Relaxed point defects in V2C (Pbcn)

Each is one defect in a periodic cell, named by the atoms that it adds and removes. Nearby atoms may have rearranged, and its site needn't be the most stable one. Unless it was free, the lattice is the bulk crystal's, which may come from another functional.

One interstitial Se atom (C24SeV48), relaxed in r2SCAN with the lattice free:
73
Lattice="-9.0472 11.6126 0.0238 13.5609 -17.4163 5.0276 -13.613 34.8044 0.0443" pbc="T T T"
V -14.92 30.855 0.05
V -3.445 6.489 0.377
V -3.387 9.357 0.412
V -7.9 12.388 0.435
V -7.923 15.193 0.393
V -8.031 18.009 0.407
V -7.888 20.958 0.426
V -12.445 23.924 0.428
V -12.537 26.819 0.382
V -12.543 29.67 0.436
V -17.042 35.458 0.392
V -16.998 38.368 0.436
V -12.564 32.67 0.487
C -9.04 25.238 1.214
C -11.383 28.316 1.244
C -0.029 2.207 1.282
C -2.305 5.088 1.262
C -4.56 7.967 1.273
C -6.816 10.889 1.296
C -4.555 13.752 1.271
C -6.829 16.629 1.311
C -9.072 19.558 1.273
C -11.334 22.465 1.283
C -13.57 31.149 1.425
C -15.896 34.103 1.381
V -10.399 26.597 1.571
V 3.336 -2.236 2.129
V -1.121 6.479 2.142
V -1.201 9.344 2.122
V -1.186 3.635 2.187
V -5.645 12.271 2.158
V -5.709 15.14 2.167
V -5.638 17.99 2.221
V -5.733 20.983 2.195
V -10.201 23.831 2.183
V -10.203 29.673 2.16
V -14.754 35.569 2.263
V 5.618 -6.472 2.899
V 1.062 -0.642 2.899
V 1.144 2.227 2.909
V 1.058 5.115 2.925
V -3.4 8.027 2.926
V -3.48 10.889 2.889
V -3.373 13.788 2.917
V -3.38 16.68 2.948
V -7.902 19.615 2.913
V -8.019 22.53 2.945
V -8.034 25.381 2.977
V -12.417 31.253 2.995
C -0.057 9.389 3.748
Se -1.074 15.226 3.738
C 6.595 -7.949 3.799
C 6.754 -5.066 3.755
C 4.485 -2.174 3.774
C 2.237 0.723 3.787
C 0.073 3.632 3.816
C 2.213 6.484 3.793
C -2.35 12.232 3.794
C -4.523 15.203 3.807
C -2.277 18.147 3.795
C -4.549 21.058 3.805
C -6.912 23.952 3.843
V 7.855 -9.359 4.62
V 7.83 -6.543 4.629
V -5.656 19.551 4.56
V -5.696 22.535 4.632
V 3.321 -3.52 4.692
V 3.37 -0.696 4.667
V 3.343 2.202 4.658
V 3.394 5.06 4.663
V -1.197 8 4.668
V -1.172 10.832 4.696
V -1.029 17.085 4.965
